Relaxed structures from a DFT study of B at the coincidence interface of Rh(111) with β-Si3N4(0001)

They can include metastable forms and reference structures, such as a clean host or a free molecule. Learned potentials proposed many of the starting structures, and made any amorphous part.

A slab (BN96Rh124Si72), relaxed in r2SCAN with the first 67 atoms held:
293
Lattice="13.4368 0 0 -6.7184 11.6366 0 0 0 34" pbc="T T F"
N 11.208 1.063 15.329
N 2.041 1.396 15.323
N 6.912 1.42 15.329
N 4.489 4.951 15.323
N 0.187 5.293 15.323
N 8.804 5.268 15.328
N -2.246 8.872 15.328
N 6.876 9.137 15.328
N 2.033 9.157 15.329
Si 5.164 1.599 15.392
Si -1.199 2.487 15.392
Si 9.484 3.669 15.429
Si -1.53 5.523 15.445
Si 5.546 6.323 15.445
Si 2.751 7.554 15.392
Si 5.152 9.348 15.429
Si -1.201 10.26 15.429
Si -4.018 11.432 15.445
N -2.229 3.907 15.501
N 4.496 7.736 15.501
N -2.269 11.634 15.501
N 2.239 3.88 16.629
N 8.957 0.001 16.717
Si 1.521 2.249 16.732
N -0.155 2.424 16.71
N 4.697 2.535 16.71
Si 4.01 4.074 16.732
Si 1.185 5.317 16.732
N 2.175 6.682 16.71
N -4.48 7.759 16.713
Si 10.708 0.245 16.761
Si 7.87 1.396 16.761
N 9.006 2.753 16.848
Si 8.342 6.039 16.802
N 6.59 6.101 16.846
N -1.86 6.539 16.846
Si -2.683 8.087 16.802
Si 7.775 9.151 16.802
Si 1.574 9.999 16.761
N 4.597 10.22 16.848
N -0.169 10.304 16.848
N -4.733 10.638 16.846
Rh 6.217 4.757 18.527
Rh -0.51 6.887 18.527
Rh -5.709 11.633 18.527
Rh 10.272 2.327 18.563
Rh 8.904 4.658 18.646
Rh -1.767 9.263 18.646
Rh 3.595 9.336 18.563
Rh 6.298 9.356 18.646
Rh -0.433 11.614 18.563
Rh -0.466 2.344 18.696
Rh 4.921 2.306 18.696
Rh 2.261 6.99 18.696
Rh 3.647 0.03 18.823
Rh 8.957 0.001 18.842
Rh 11.728 0.05 18.779
Rh 7.529 2.376 18.779
Rh -1.799 4.586 18.823
Rh -3.114 6.835 18.813
Rh 4.869 7.025 18.823
Rh 7.474 7.038 18.813
Rh 0.896 9.214 18.779
Rh -4.362 9.404 18.813
Rh 2.267 2.317 18.878
Rh 0.871 4.637 18.878
Rh 3.578 4.686 18.878
N 4.479 -0.001 6.501
N -2.242 3.881 6.501
N 4.48 7.76 6.501
N 11.189 1.039 6.7
N 2.023 1.425 6.702
N 6.942 1.414 6.7
N 4.473 4.921 6.702
N 0.221 5.294 6.702
N 8.74 5.308 6.707
N -2.248 8.797 6.707
N 2.022 9.186 6.7
N 6.943 9.172 6.707
Si 5.361 1.446 6.943
Si 12.007 2.394 6.943
Si 9.504 3.922 6.95
Si 2.786 7.801 6.943
Si 5.362 9.204 6.95
Si -1.43 10.15 6.95
Si 2.787 0.04 6.951
Si -1.36 5.325 6.951
Si 5.29 6.274 6.951
N 8.957 0.001 8.095
Si 10.698 0.184 8.064
Si 7.929 1.417 8.064
Si 1.528 2.28 8.064
N 2.239 3.88 8.095
Si 3.98 4.064 8.064
Si 1.209 5.296 8.064
Si 8.245 6.16 8.07
N -4.479 7.759 8.103
Si -2.739 7.942 8.07
Si 7.929 9.175 8.07
Si 1.527 10.039 8.064
N 4.666 2.42 8.158
N -0.239 2.508 8.158
N 9.008 2.833 8.166
N -2.054 6.299 8.169
N 6.48 6.388 8.169
N 2.29 6.712 8.158
N 4.666 10.178 8.166
N -0.239 10.266 8.166
N -4.428 10.59 8.169
N 4.479 0.001 9.572
N 11.226 0.994 9.582
N 1.965 1.417 9.584
N 6.963 1.469 9.582
Si 5.214 1.614 9.627
Si -1.211 2.436 9.627
Si 9.432 3.71 9.636
N -2.241 3.88 9.572
N 4.508 4.874 9.584
N 0.243 5.348 9.584
N 8.683 5.297 9.589
Si -1.506 5.494 9.639
Si 5.509 6.316 9.639
Si 2.714 7.59 9.627
N 4.479 7.759 9.572
N -2.21 8.752 9.589
N 1.964 9.177 9.582
N 6.962 9.227 9.589
Si 5.214 9.372 9.636
Si -1.211 10.194 9.636
Si -4.005 11.467 9.639
N 8.957 0.001 11.034
Si 10.702 0.186 11.024
Si 7.925 1.42 11.024
Si 1.527 2.274 11.025
N -0.227 2.454 11.05
N 4.707 2.458 11.05
N 2.239 3.88 11.037
Si 3.986 4.066 11.025
Si 1.204 5.299 11.025
Si 8.246 6.154 11.032
N 2.237 6.728 11.05
N -4.48 7.759 11.043
Si -2.734 7.946 11.032
Si 7.923 9.177 11.032
Si 1.526 10.034 11.024
N 8.956 2.849 11.063
N -2.013 6.338 11.067
N 6.493 6.333 11.067
N -0.227 10.213 11.063
N 4.706 10.214 11.063
N -4.483 10.606 11.067
N 4.475 -0.001 12.518
N 11.214 1.024 12.472
N 1.995 1.408 12.472
N 6.943 1.444 12.472
Si 5.189 1.607 12.495
Si -1.205 2.461 12.495
Si 9.451 3.693 12.512
N -2.24 3.884 12.518
N 4.502 4.904 12.472
N 0.22 5.328 12.472
N 8.719 5.291 12.479
Si -1.53 5.494 12.52
Si 5.521 6.337 12.52
Si 2.732 7.572 12.495
N 4.481 7.757 12.517
N -2.223 8.787 12.479
N 1.996 9.172 12.472
N 6.939 9.199 12.479
Si 5.189 9.364 12.512
Si -1.205 10.22 12.512
Si -3.993 11.446 12.52
N 8.957 0.001 13.94
Si 10.706 0.185 13.911
Si 7.924 1.424 13.911
Si 1.523 2.269 13.908
N -0.227 2.453 13.924
N 4.707 2.458 13.924
N 2.239 3.88 13.927
Si 3.992 4.066 13.908
Si 1.202 5.305 13.908
Si 8.258 6.146 13.924
N 2.236 6.729 13.924
N -4.48 7.759 13.946
Si -2.733 7.96 13.923
Si 7.91 9.171 13.924
Si 1.524 10.032 13.911
N 8.962 2.843 13.956
N 6.509 6.32 13.964
N -2.009 6.358 13.964
N -0.225 10.221 13.956
N 4.697 10.213 13.956
N -4.502 10.6 13.964
Rh 6.286 1.526 20.849
Rh 11.617 1.545 20.848
Rh 2.25 8.556 20.849
Rh 0.889 1.524 20.921
Rh 4.95 3.884 20.918
Rh 10.286 3.852 20.95
Rh 0.876 6.217 20.921
Rh 8.922 6.186 20.913
Rh -3.103 8.509 20.913
Rh 7.619 8.57 20.912
Rh 3.633 1.544 20.977
Rh 8.952 1.556 20.958
Rh -0.478 3.833 20.977
Rh 2.239 3.87 21.036
Rh 7.601 3.89 20.962
Rh -1.788 6.184 20.961
Rh 3.561 6.248 20.979
Rh 6.252 6.206 20.962
Rh -0.45 8.509 20.967
Rh 4.914 8.554 20.951
Rh 0.889 10.848 20.957
Rh -4.467 10.879 20.971
Rh -1.766 10.855 20.952
Rh 3.593 10.856 20.96
Rh 6.29 10.861 20.965
Rh -0.439 0.77 23.13
Rh 2.244 0.772 23.141
Rh 4.942 0.771 23.137
Rh 7.617 0.775 23.127
Rh 10.303 0.767 23.126
Rh 6.262 3.107 23.13
Rh 8.947 3.103 23.142
Rh 11.641 3.085 23.14
Rh -0.456 5.431 23.131
Rh 4.929 5.44 23.13
Rh 10.29 5.413 23.133
Rh 0.891 7.74 23.143
Rh 3.573 7.759 23.148
Rh 6.269 7.768 23.13
Rh 8.958 7.751 23.092
Rh -3.12 10.073 23.133
Rh -0.448 10.066 23.145
Rh 2.234 10.078 23.129
Rh 4.936 10.084 23.145
Rh 0.89 3.1 23.173
Rh 3.582 3.091 23.173
Rh 2.243 5.433 23.16
Rh 7.595 5.431 23.155
Rh -1.791 7.734 23.154
Rh -5.807 10.091 23.156
Rh -0.458 2.307 25.319
Rh 4.934 2.306 25.318
Rh 7.61 2.316 25.317
Rh 10.295 2.318 25.298
Rh -1.791 4.643 25.321
Rh 6.26 4.643 25.321
Rh 8.953 4.646 25.313
Rh -3.146 6.97 25.298
Rh -0.45 6.978 25.328
Rh 2.241 6.985 25.322
Rh 4.933 6.986 25.328
Rh 7.617 6.984 25.297
Rh -4.471 9.298 25.296
Rh -1.792 9.297 25.314
Rh 0.903 9.297 25.331
Rh 3.582 9.304 25.311
Rh 6.276 9.304 25.313
Rh -5.825 11.631 25.317
Rh -3.131 11.623 25.316
Rh -0.442 11.626 25.299
Rh 2.24 11.629 25.309
Rh 4.923 11.633 25.318
Rh 2.243 2.316 25.375
Rh 0.885 4.6 25.362
Rh 3.59 4.607 25.356
B 2.244 4.922 26.887
Rh 0.881 1.525 27.459
Rh 3.602 1.518 27.463
Rh 6.279 1.541 27.475
Rh 8.954 1.545 27.466
Rh 11.631 1.548 27.474
Rh -0.497 3.85 27.485
Rh 4.962 3.852 27.477
Rh 7.621 3.878 27.476
Rh 10.288 3.877 27.473
Rh -1.796 6.202 27.457
Rh 0.835 6.228 27.546
Rh 6.276 6.198 27.456
Rh 8.956 6.213 27.462
Rh -3.143 8.527 27.459
Rh 2.243 8.547 27.486
Rh 7.623 8.529 27.46
Rh -0.468 8.572 27.477
Rh 4.947 8.577 27.472
Rh -4.483 10.857 27.458
Rh -1.795 10.863 27.476
Rh 0.906 10.862 27.469
Rh 3.574 10.866 27.47
Rh 6.275 10.867 27.478
Rh 3.647 6.234 27.553

A slab (N96Rh124Si72), relaxed in r2SCAN with the first 67 atoms held:
292
Lattice="13.4368 0 0 -6.7184 11.6366 0 0 0 34" pbc="T T F"
N 11.208 1.063 15.329
N 2.041 1.396 15.323
N 6.912 1.42 15.329
N 4.489 4.951 15.323
N 0.187 5.293 15.323
N 8.804 5.268 15.328
N -2.246 8.872 15.328
N 6.877 9.137 15.328
N 2.033 9.158 15.329
Si 5.164 1.599 15.392
Si -1.199 2.487 15.392
Si 9.484 3.669 15.429
Si -1.53 5.523 15.445
Si 5.545 6.323 15.445
Si 2.751 7.554 15.392
Si 5.152 9.348 15.429
Si -1.201 10.26 15.429
Si -4.018 11.432 15.445
N -2.229 3.908 15.501
N 4.497 7.736 15.501
N -2.269 11.634 15.501
N 2.239 3.88 16.629
N 8.957 0.001 16.717
Si 1.521 2.249 16.733
N -0.155 2.424 16.71
N 4.697 2.535 16.71
Si 4.01 4.074 16.733
Si 1.185 5.317 16.733
N 2.175 6.682 16.71
N -4.48 7.759 16.713
Si 10.708 0.245 16.762
Si 7.87 1.396 16.762
N 9.006 2.753 16.848
Si 8.342 6.039 16.802
N 6.59 6.101 16.846
N -1.86 6.539 16.846
Si -2.683 8.087 16.802
Si 7.775 9.152 16.802
Si 1.574 9.999 16.762
N 4.597 10.22 16.848
N -0.169 10.304 16.848
N -4.732 10.638 16.846
Rh 6.217 4.757 18.527
Rh -0.51 6.887 18.527
Rh -5.709 11.633 18.527
Rh 10.272 2.327 18.563
Rh 8.904 4.658 18.646
Rh -1.768 9.263 18.646
Rh 3.595 9.336 18.563
Rh 6.298 9.356 18.646
Rh -0.433 11.614 18.563
Rh -0.466 2.344 18.696
Rh 4.921 2.306 18.696
Rh 2.261 6.99 18.696
Rh 3.647 0.03 18.823
Rh 8.957 0.001 18.842
Rh 11.728 0.05 18.779
Rh 7.529 2.376 18.779
Rh -1.799 4.585 18.823
Rh -3.114 6.835 18.812
Rh 4.869 7.024 18.823
Rh 7.474 7.038 18.812
Rh 0.896 9.214 18.779
Rh -4.362 9.404 18.812
Rh 2.267 2.317 18.878
Rh 0.871 4.637 18.878
Rh 3.578 4.686 18.878
N 4.479 -0.001 6.504
N -2.242 3.881 6.504
N 4.48 7.76 6.504
N 11.189 1.039 6.702
N 2.023 1.425 6.704
N 6.943 1.415 6.702
N 4.474 4.92 6.704
N 0.221 5.295 6.704
N 8.74 5.308 6.709
N -2.247 8.796 6.708
N 2.022 9.186 6.703
N 6.943 9.173 6.709
Si 5.361 1.446 6.945
Si 12.007 2.393 6.945
Si 2.787 7.801 6.945
Si 2.787 0.04 6.954
Si 9.503 3.922 6.952
Si -1.36 5.325 6.954
Si 5.29 6.274 6.954
Si 5.362 9.204 6.952
Si -1.43 10.15 6.952
N 8.957 0.001 8.096
Si 10.698 0.184 8.065
Si 7.928 1.417 8.066
Si 1.528 2.28 8.066
N 2.239 3.88 8.097
Si 3.981 4.065 8.066
Si 1.209 5.296 8.066
Si 8.246 6.16 8.072
N -4.479 7.759 8.104
Si -2.739 7.942 8.072
Si 7.928 9.174 8.072
Si 1.528 10.039 8.066
N 4.666 2.421 8.161
N -0.238 2.508 8.161
N 9.007 2.833 8.168
N -2.053 6.299 8.171
N 6.48 6.388 8.171
N 2.289 6.712 8.161
N 4.666 10.178 8.168
N -0.238 10.265 8.168
N -4.428 10.59 8.171
N 4.479 0.001 9.574
N 11.225 0.995 9.585
N 1.966 1.417 9.586
N 6.963 1.468 9.585
Si 5.214 1.614 9.629
Si -1.211 2.437 9.629
Si 9.432 3.71 9.638
N -2.24 3.88 9.574
N 4.508 4.875 9.586
N 0.243 5.347 9.586
N 8.684 5.298 9.592
Si -1.506 5.494 9.641
Si 5.509 6.316 9.641
Si 2.714 7.589 9.629
N 4.479 7.759 9.574
N -2.211 8.753 9.592
N 1.966 9.177 9.585
N 6.962 9.226 9.592
Si 5.214 9.372 9.638
Si -1.211 10.194 9.638
Si -4.005 11.467 9.641
N 8.957 0.001 11.036
Si 10.702 0.186 11.026
Si 7.925 1.42 11.026
Si 1.527 2.274 11.027
N 2.239 3.88 11.039
Si 3.986 4.067 11.027
Si 1.204 5.299 11.027
Si 8.246 6.154 11.034
N -4.479 7.759 11.045
Si -2.734 7.946 11.034
Si 7.923 9.177 11.034
Si 1.526 10.034 11.026
N -0.227 2.454 11.052
N 4.707 2.458 11.052
N 8.955 2.85 11.065
N -2.012 6.338 11.069
N 6.494 6.332 11.069
N 2.236 6.729 11.052
N -0.227 10.212 11.065
N 4.707 10.215 11.065
N -4.483 10.606 11.069
N 4.475 -0.001 12.519
N 11.214 1.024 12.474
N 1.995 1.408 12.474
N 6.943 1.444 12.474
Si 5.189 1.607 12.496
Si -1.205 2.462 12.496
Si 9.451 3.693 12.514
N -2.24 3.884 12.518
N 4.502 4.905 12.474
N 0.22 5.327 12.474
N 8.72 5.291 12.481
Si -1.53 5.494 12.522
Si 5.521 6.337 12.522
Si 2.732 7.572 12.496
N 4.481 7.757 12.518
N -2.223 8.787 12.481
N 1.997 9.172 12.474
N 6.939 9.199 12.481
Si 5.189 9.364 12.514
Si -1.205 10.22 12.514
Si -3.993 11.446 12.522
N 8.957 0.001 13.941
Si 10.706 0.185 13.912
Si 7.924 1.424 13.912
Si 1.523 2.27 13.909
N -0.227 2.454 13.925
N 4.707 2.458 13.925
N 2.239 3.88 13.928
Si 3.991 4.066 13.909
Si 1.202 5.305 13.909
Si 8.258 6.146 13.924
N 2.236 6.729 13.925
N -4.48 7.759 13.947
Si -2.733 7.96 13.924
Si 7.91 9.171 13.924
Si 1.524 10.032 13.912
N 8.962 2.843 13.957
N 6.509 6.32 13.965
N -2.009 6.358 13.965
N -0.225 10.221 13.957
N 4.698 10.213 13.957
N -4.502 10.599 13.965
Rh 6.285 1.527 20.849
Rh 11.618 1.545 20.848
Rh 2.25 8.555 20.849
Rh 0.889 1.523 20.92
Rh 4.949 3.885 20.919
Rh 10.285 3.853 20.949
Rh 0.876 6.218 20.92
Rh 8.92 6.187 20.912
Rh -3.105 8.507 20.911
Rh 4.917 8.556 20.946
Rh 7.619 8.57 20.911
Rh 3.632 1.542 20.977
Rh 8.952 1.556 20.957
Rh -0.479 3.835 20.977
Rh 2.238 3.873 21.035
Rh 7.599 3.891 20.961
Rh -1.782 6.181 20.971
Rh 3.562 6.248 20.978
Rh 6.245 6.204 20.972
Rh -0.455 8.509 20.962
Rh 0.888 10.849 20.956
Rh -4.466 10.877 20.973
Rh -1.766 10.854 20.951
Rh 3.593 10.857 20.959
Rh 6.291 10.861 20.964
Rh -0.438 0.774 23.13
Rh 2.243 0.775 23.145
Rh 4.939 0.774 23.138
Rh 7.616 0.775 23.127
Rh 10.303 0.768 23.126
Rh 6.262 3.106 23.129
Rh 8.947 3.104 23.141
Rh 11.64 3.084 23.139
Rh -0.449 5.42 23.143
Rh 4.921 5.428 23.143
Rh 10.289 5.415 23.132
Rh 0.891 7.742 23.131
Rh 3.573 7.763 23.138
Rh 6.266 7.77 23.13
Rh 8.957 7.753 23.092
Rh -3.12 10.075 23.133
Rh -0.449 10.068 23.143
Rh 2.234 10.079 23.127
Rh 4.937 10.087 23.144
Rh 0.892 3.101 23.169
Rh 3.581 3.095 23.17
Rh 2.243 5.427 23.169
Rh 7.594 5.433 23.154
Rh -1.789 7.735 23.154
Rh -5.808 10.094 23.157
Rh 0.895 0 25.321
Rh 11.644 0 25.318
Rh -0.448 2.323 25.313
Rh 4.925 2.322 25.313
Rh 7.608 2.317 25.316
Rh 10.296 2.319 25.298
Rh -1.797 4.646 25.318
Rh 6.264 4.646 25.319
Rh 8.952 4.649 25.309
Rh -3.145 6.972 25.295
Rh -0.444 6.971 25.32
Rh 2.24 6.973 25.315
Rh 4.926 6.979 25.319
Rh 7.615 6.987 25.294
Rh -4.471 9.3 25.297
Rh -1.79 9.298 25.313
Rh 0.901 9.301 25.318
Rh 3.583 9.308 25.299
Rh 6.273 9.305 25.313
Rh -3.133 11.628 25.319
Rh -0.445 11.629 25.299
Rh 2.239 11.629 25.308
Rh 2.242 2.353 25.377
Rh 0.921 4.629 25.377
Rh 3.552 4.635 25.375
Rh 4.942 3.877 27.45
Rh 0.884 6.213 27.449
Rh 0.885 1.536 27.45
Rh 3.598 1.528 27.454
Rh 6.273 1.541 27.47
Rh 8.954 1.542 27.463
Rh 11.638 1.549 27.47
Rh -0.477 3.876 27.454
Rh 7.619 3.876 27.473
Rh 10.29 3.876 27.47
Rh -1.795 6.206 27.455
Rh 3.598 6.221 27.453
Rh 6.276 6.202 27.455
Rh 8.956 6.209 27.455
Rh -3.141 8.527 27.457
Rh -0.45 8.531 27.473
Rh 2.242 8.532 27.47
Rh 4.929 8.536 27.47
Rh 7.62 8.528 27.458
Rh -4.483 10.859 27.457
Rh -1.787 10.851 27.47
Rh 0.904 10.858 27.464
Rh 3.576 10.862 27.465
Rh 6.268 10.855 27.473

A slab (BN96Rh125Si72), relaxed in r2SCAN with the first 67 atoms held:
294
Lattice="13.4368 0 0 -6.7184 11.6366 0 0 0 34" pbc="T T F"
N 11.208 1.063 15.329
N 2.041 1.396 15.323
N 6.912 1.42 15.329
N 4.489 4.951 15.323
N 0.187 5.293 15.323
N 8.804 5.268 15.328
N -2.246 8.872 15.328
N 6.876 9.137 15.328
N 2.033 9.157 15.329
Si 5.164 1.599 15.392
Si -1.199 2.487 15.392
Si 9.484 3.669 15.429
Si -1.53 5.523 15.445
Si 5.546 6.323 15.445
Si 2.751 7.554 15.392
Si 5.152 9.348 15.429
Si -1.201 10.26 15.429
Si -4.018 11.432 15.445
N -2.229 3.907 15.501
N 4.496 7.736 15.501
N -2.269 11.634 15.501
N 2.239 3.88 16.629
N 8.957 0.001 16.717
Si 1.521 2.249 16.732
N -0.155 2.424 16.71
N 4.697 2.535 16.71
Si 4.01 4.074 16.732
Si 1.185 5.317 16.732
N 2.175 6.682 16.71
N -4.48 7.759 16.713
Si 10.708 0.245 16.761
Si 7.87 1.396 16.761
N 9.006 2.753 16.848
Si 8.342 6.039 16.802
N 6.59 6.101 16.846
N -1.86 6.539 16.846
Si -2.683 8.087 16.802
Si 7.775 9.151 16.802
Si 1.574 9.999 16.761
N 4.597 10.22 16.848
N -0.169 10.304 16.848
N -4.733 10.638 16.846
Rh 6.217 4.757 18.527
Rh -0.51 6.887 18.527
Rh -5.709 11.633 18.527
Rh 10.272 2.327 18.563
Rh 8.904 4.658 18.646
Rh -1.767 9.263 18.646
Rh 3.595 9.336 18.563
Rh 6.298 9.356 18.646
Rh -0.433 11.614 18.563
Rh -0.466 2.344 18.696
Rh 4.921 2.306 18.696
Rh 2.261 6.99 18.696
Rh 3.647 0.03 18.823
Rh 8.957 0.001 18.842
Rh 11.728 0.05 18.779
Rh 7.529 2.376 18.779
Rh -1.799 4.586 18.823
Rh -3.114 6.835 18.813
Rh 4.869 7.025 18.823
Rh 7.474 7.038 18.813
Rh 0.896 9.214 18.779
Rh -4.362 9.404 18.813
Rh 2.267 2.317 18.878
Rh 0.871 4.637 18.878
Rh 3.578 4.686 18.878
B 1.964 8.066 6.122
N 4.473 0.006 6.5
N -2.228 3.861 6.5
N 4.703 7.699 6.513
N 1.65 9.199 6.615
N 11.182 1.019 6.686
N 2.015 1.409 6.697
N 6.935 1.42 6.692
N 0.214 5.286 6.736
N 8.807 5.319 6.728
Si 5.726 6.243 6.688
N -2.221 8.792 6.714
N 7.004 9.257 6.712
N 4.251 5.266 6.811
Si 3.261 6.744 6.789
Si 5.353 1.454 6.932
Si 12.006 2.368 6.936
Si 2.781 0.028 6.955
Si 9.524 3.906 6.955
Si -1.37 5.313 6.97
Si 5.419 9.164 6.957
Si -1.433 10.162 6.96
Si 10.704 0.152 8.049
Si 7.93 1.417 8.053
Si 1.509 2.246 8.065
N 4.684 2.503 8.111
N 2.199 3.849 8.094
Si 3.905 4.117 8.11
Si 1.156 5.26 8.132
Si 8.312 6.15 8.113
N -4.453 7.764 8.121
Si -2.72 7.949 8.085
Si 7.953 9.182 8.082
Si 1.464 10.062 8.071
N 4.645 10.139 8.138
N 2.234 11.622 8.059
N -0.247 2.481 8.155
N 9.01 2.823 8.167
N -2.052 6.296 8.187
N 6.562 6.263 8.199
N 2.322 6.578 8.241
N -0.273 10.317 8.197
N -4.397 10.589 8.19
N 1.953 9.158 9.528
N 4.476 0.046 9.569
N 11.224 0.972 9.568
N 1.96 1.418 9.587
N 6.965 1.482 9.569
Si 5.22 1.656 9.611
Si -1.214 2.415 9.626
Si 9.442 3.693 9.646
N 11.199 3.86 9.569
N 4.5 4.873 9.589
N 0.213 5.326 9.623
N 8.743 5.292 9.62
Si 5.528 6.3 9.607
Si 2.729 7.568 9.587
N 4.496 7.739 9.553
N -2.207 8.767 9.603
N 6.964 9.223 9.587
Si 5.208 9.351 9.623
Si -1.529 5.481 9.66
Si -1.231 10.224 9.657
Si -4.001 11.478 9.651
Si 10.7 0.171 11.017
Si 7.924 1.413 11.021
Si 1.523 2.279 11.029
N -0.23 2.441 11.047
N 4.712 2.472 11.045
N 2.236 3.886 11.035
Si 3.982 4.074 11.037
Si 1.206 5.314 11.044
Si 8.252 6.148 11.044
N 2.232 6.745 11.046
N -4.48 7.759 11.048
Si -2.737 7.949 11.041
Si 7.921 9.176 11.034
Si 1.524 10.019 11.002
N 2.234 11.625 11.007
N 8.959 2.836 11.068
N -2.02 6.339 11.078
N 6.497 6.315 11.058
N -0.228 10.219 11.065
N 4.699 10.2 11.051
N -4.479 10.606 11.069
N 4.476 0 12.512
N 11.211 1.016 12.463
N 1.998 1.412 12.471
N 6.943 1.441 12.466
Si 5.19 1.608 12.491
Si -1.207 2.455 12.494
Si 9.451 3.689 12.517
N -2.24 3.881 12.514
N 4.499 4.909 12.475
N 0.22 5.331 12.482
N 8.721 5.286 12.488
Si -1.531 5.493 12.529
Si 5.525 6.338 12.513
Si 2.734 7.572 12.489
N 4.484 7.755 12.512
N -2.222 8.789 12.484
N 1.996 9.173 12.457
N 6.938 9.201 12.478
Si 5.188 9.361 12.508
Si -1.203 10.22 12.519
Si -3.993 11.446 12.524
N 8.957 0 13.931
Si 10.706 0.183 13.91
Si 7.923 1.421 13.911
Si 1.524 2.27 13.91
N -0.228 2.449 13.92
N 4.709 2.458 13.919
N 2.239 3.881 13.924
Si 3.992 4.067 13.911
Si 1.204 5.308 13.915
Si 8.257 6.145 13.928
N 2.237 6.732 13.921
N -4.481 7.759 13.945
Si -2.735 7.96 13.928
Si 7.908 9.171 13.925
Si 1.526 10.03 13.906
N 8.963 2.84 13.957
N 6.508 6.32 13.961
N -2.011 6.358 13.967
N -0.222 10.221 13.956
N 4.697 10.211 13.951
N -4.502 10.6 13.963
Rh 11.618 1.544 20.849
Rh 2.249 8.556 20.85
Rh 0.89 1.524 20.922
Rh 6.286 1.526 20.85
Rh 4.947 3.884 20.922
Rh 0.877 6.217 20.921
Rh 8.921 6.185 20.914
Rh -3.104 8.508 20.913
Rh 4.916 8.554 20.949
Rh 7.617 8.569 20.913
Rh 3.631 1.54 20.979
Rh 8.952 1.555 20.959
Rh -0.479 3.837 20.98
Rh 2.238 3.872 21.032
Rh 7.598 3.89 20.963
Rh 10.287 3.852 20.952
Rh -1.786 6.183 20.963
Rh 3.565 6.248 20.98
Rh 6.25 6.205 20.964
Rh -0.454 8.508 20.964
Rh 0.889 10.849 20.958
Rh -4.467 10.873 20.963
Rh -1.767 10.855 20.953
Rh 3.593 10.857 20.961
Rh 6.292 10.863 20.966
Rh -0.441 0.771 23.133
Rh 2.244 0.773 23.149
Rh 4.942 0.772 23.14
Rh 7.616 0.774 23.129
Rh 10.303 0.767 23.128
Rh 6.266 3.104 23.133
Rh 8.947 3.104 23.144
Rh 11.637 3.082 23.143
Rh -0.449 5.419 23.149
Rh 4.921 5.428 23.148
Rh 10.289 5.416 23.131
Rh 0.89 7.746 23.134
Rh 3.574 7.766 23.14
Rh 6.268 7.767 23.129
Rh 8.957 7.752 23.093
Rh -3.122 10.073 23.132
Rh -0.45 10.067 23.144
Rh 2.234 10.079 23.129
Rh 4.938 10.086 23.145
Rh 0.886 3.099 23.166
Rh 3.585 3.09 23.167
Rh 2.244 5.433 23.165
Rh 7.595 5.434 23.152
Rh -1.791 7.733 23.152
Rh -5.806 10.09 23.155
Rh -0.458 2.318 25.312
Rh 2.241 2.32 25.338
Rh 4.934 2.315 25.312
Rh 7.611 2.316 25.323
Rh 10.294 2.318 25.304
Rh -1.798 4.643 25.324
Rh 0.894 4.646 25.338
Rh 3.58 4.65 25.337
Rh 6.268 4.643 25.323
Rh 8.953 4.648 25.319
Rh -3.144 6.972 25.298
Rh -0.443 6.976 25.323
Rh 2.241 6.986 25.311
Rh 4.925 6.983 25.324
Rh 7.614 6.985 25.297
Rh -4.472 9.298 25.3
Rh -1.789 9.299 25.32
Rh 0.9 9.303 25.324
Rh 3.584 9.31 25.304
Rh 6.272 9.305 25.32
Rh -5.828 11.634 25.324
Rh -3.129 11.627 25.324
Rh -0.444 11.627 25.304
Rh 2.239 11.629 25.312
Rh 4.924 11.635 25.324
Rh 0.895 1.547 27.476
Rh 3.587 1.544 27.479
Rh 6.271 1.543 27.471
Rh 8.954 1.544 27.47
Rh 11.64 1.55 27.471
Rh -0.455 3.873 27.481
Rh 2.239 3.876 27.492
Rh 4.926 3.875 27.475
Rh 7.612 3.877 27.478
Rh 10.298 3.877 27.475
Rh -1.791 6.205 27.46
Rh 0.896 6.205 27.474
Rh 3.584 6.208 27.479
Rh 6.272 6.202 27.46
Rh 8.956 6.206 27.46
Rh -3.139 8.528 27.462
Rh -0.449 8.528 27.479
Rh 2.243 8.532 27.471
Rh 4.927 8.532 27.475
Rh 7.617 8.528 27.463
Rh -4.483 10.858 27.462
Rh -1.791 10.856 27.476
Rh 0.899 10.857 27.471
Rh 3.581 10.861 27.472
Rh 6.271 10.859 27.478
